Relaxed crystal structures

Sm3CuGeS7 (P63), relaxed in r2SCAN:
{"group": "P6_3", "cell": {"a": 10.061, "c": 5.83}, "sites": [["Sm", "6c", 0.1293, 0.3569, 0], ["Cu", "2a", 0, 0, 0.0389], ["Ge", "2b", "1/3", "2/3", 0.417], ["S", "2b", "1/3", "2/3", 0.7916], ["S", "6c", 0.0932, 0.2537, 0.526], ["S", "6c", 0.1026, 0.5819, 0.2617]]}

Ag2AlBS4 (I-4), relaxed in r2SCAN:
{"group": "I-4", "cell": {"a": 5.586, "c": 9.547}, "sites": [["Ag", "2a", 0, 0, 0], ["Ag", "2c", 0, 0.5, 0.25], ["Al", "2b", 0, 0, 0.5], ["B", "2d", 0, 0.5, 0.75], ["S", "8g", 0.1819, 0.2782, 0.6353]]}

K3Ag9Sb4S12 (I-4), relaxed in r2SCAN:
{"group": "I-4", "cell": {"a": 10.898, "c": 11.648}, "sites": [["K", "2a", 0, 0, 0], ["K", "4e", 0, 0, 0.3335], ["Ag", "2c", 0, 0.5, 0.25], ["Ag", "8g", 0.162, 0.3332, 0.6713], ["Ag", "8g", 0.1803, 0.6743, 0.1719], ["Sb", "8g", 0.1156, 0.6233, 0.514], ["S", "8g", 0.0441, 0.2455, 0.8377], ["S", "8g", 0.0458, 0.2696, 0.1534], ["S", "8g", 0.1649, 0.1832, 0.5006]]}

Ag2MgGeS4 (I-4), relaxed in r2SCAN:
{"group": "I-4", "cell": {"a": 5.753, "c": 10.803}, "sites": [["Ag", "2a", 0, 0, 0], ["Ag", "2c", 0, 0.5, 0.25], ["Mg", "2b", 0, 0, 0.5], ["Ge", "2d", 0, 0.5, 0.75], ["S", "8g", 0.2169, 0.2685, 0.6312]]}

Ag2MgGeS4 (Pc), relaxed in r2SCAN:
{"group": "Pn", "cell": {"a": 8.015, "b": 6.809, "c": 6.567, "beta": 90.1}, "sites": [["Ag", "2a", 0.25, 0.3243, 0], ["Ag", "2a", 0.0039, 0.8472, -0.0109], ["Mg", "2a", 0.7446, 0.3202, -0.0111], ["Ge", "2a", 0.4992, 0.8212, -0.0132], ["S", "2a", 0.2294, 0.334, 0.3833], ["S", "2a", 0.771, 0.3225, 0.3624], ["S", "2a", 0.0031, 0.8693, 0.3769], ["S", "2a", 0.4922, 0.8113, 0.3256]]}

AgHg2BS4 (Pmn21), relaxed in r2SCAN:
{"group": "Pmn2_1", "cell": {"a": 7.798, "b": 6.616, "c": 6.452}, "sites": [["Ag", "2a", 0, 0.149, 0], ["Hg", "4b", 0.2432, 0.2975, 0.468], ["B", "2a", 0, 0.8102, 0.4937], ["S", "2a", 0, 0.081, 0.6079], ["S", "2a", 0, 0.8095, 0.1939], ["S", "4b", 0.2085, 0.6775, 0.5839]]}

AgCd2BS4 (Pmn21), relaxed in r2SCAN:
{"group": "Pmn2_1", "cell": {"a": 7.835, "b": 6.581, "c": 6.392}, "sites": [["Ag", "2a", 0, 0.1529, 0], ["Cd", "4b", 0.2448, 0.3079, 0.4854], ["B", "2a", 0, 0.8123, 0.4965], ["S", "2a", 0, 0.0874, 0.6043], ["S", "2a", 0, 0.8096, 0.1933], ["S", "4b", 0.2069, 0.6797, 0.5936]]}
